Relaxed crystal structures

Mg2Cd2TeSe3 (C2), relaxed in r2SCAN+rVV10:
{"group": "C2", "cell": {"a": 13.672, "b": 6.128, "c": 6.129, "beta": 116.44}, "sites": [["Mg", "4c", 0.132, 0, 0.3975], ["Cd", "4c", 0.128, 0.4753, 0.8691], ["Te", "2a", 0, 0.7496, 0], ["Se", "2b", 0, 0.2245, 0.5], ["Se", "4c", 0.25, 0.2359, 0.2595]]}

Cu2HgSnTe2Se2 (C2), relaxed in r2SCAN+rVV10:
{"group": "C2", "cell": {"a": 13.254, "b": 6.028, "c": 6.018, "beta": 116.4}, "sites": [["Cu", "4c", 0.2499, 0, 0.2766], ["Hg", "2a", 0, 0.4976, 0], ["Sn", "2b", 0, 0.0284, 0.5], ["Te", "4c", 0.1451, 0.7609, 0.8873], ["Se", "4c", 0.14, 0.2514, 0.3918]]}

Hg4TeSeS2 (I-42m), relaxed in r2SCAN+rVV10:
{"group": "I-42m", "cell": {"a": 6.117, "c": 12.222}, "sites": [["Hg", "8i", 0.2406, 0.2406, 0.3649], ["Te", "2a", 0, 0, 0], ["Se", "2b", 0, 0, 0.5], ["S", "4d", 0, 0.5, 0.25]]}

Cu2CdSnTe3S (Cm), relaxed in r2SCAN+rVV10:
{"group": "Cm", "cell": {"a": 8.544, "b": 8.569, "c": 7.3, "beta": 125.2}, "sites": [["Cu", "4b", 0, 0.2241, 0], ["Cd", "2a", 0.4687, 0, 0.4588], ["Sn", "2a", 0.0053, 0, 0.4693], ["Te", "2a", 0.6062, 0, 0.1873], ["Te", "4b", 0.1336, 0.25, 0.763], ["S", "2a", 0.101, 0, 0.2046]]}

Cu2CdSnTe2Se2 (C2), relaxed in r2SCAN+rVV10:
{"group": "C2", "cell": {"a": 13.239, "b": 6.023, "c": 6.013, "beta": 116.37}, "sites": [["Cu", "4c", 0.25, 0, 0.2757], ["Cd", "2a", 0, 0.4862, 0], ["Sn", "2b", 0, 0.025, 0.5], ["Te", "4c", 0.1438, 0.7584, 0.8882], ["Se", "4c", 0.1393, 0.251, 0.3912]]}

Cu2Ga2Te3Se (C2), relaxed in r2SCAN+rVV10:
{"group": "C2", "cell": {"a": 13.085, "b": 5.904, "c": 5.892, "beta": 116.36}, "sites": [["Cu", "4c", 0.1189, 0, 0.8558], ["Ga", "4c", 0.1216, 0.4752, 0.3824], ["Te", "2a", 0, 0.7449, 0], ["Te", "4c", 0.2497, 0.736, 0.7633], ["Se", "2b", 0, 0.2322, 0.5]]}
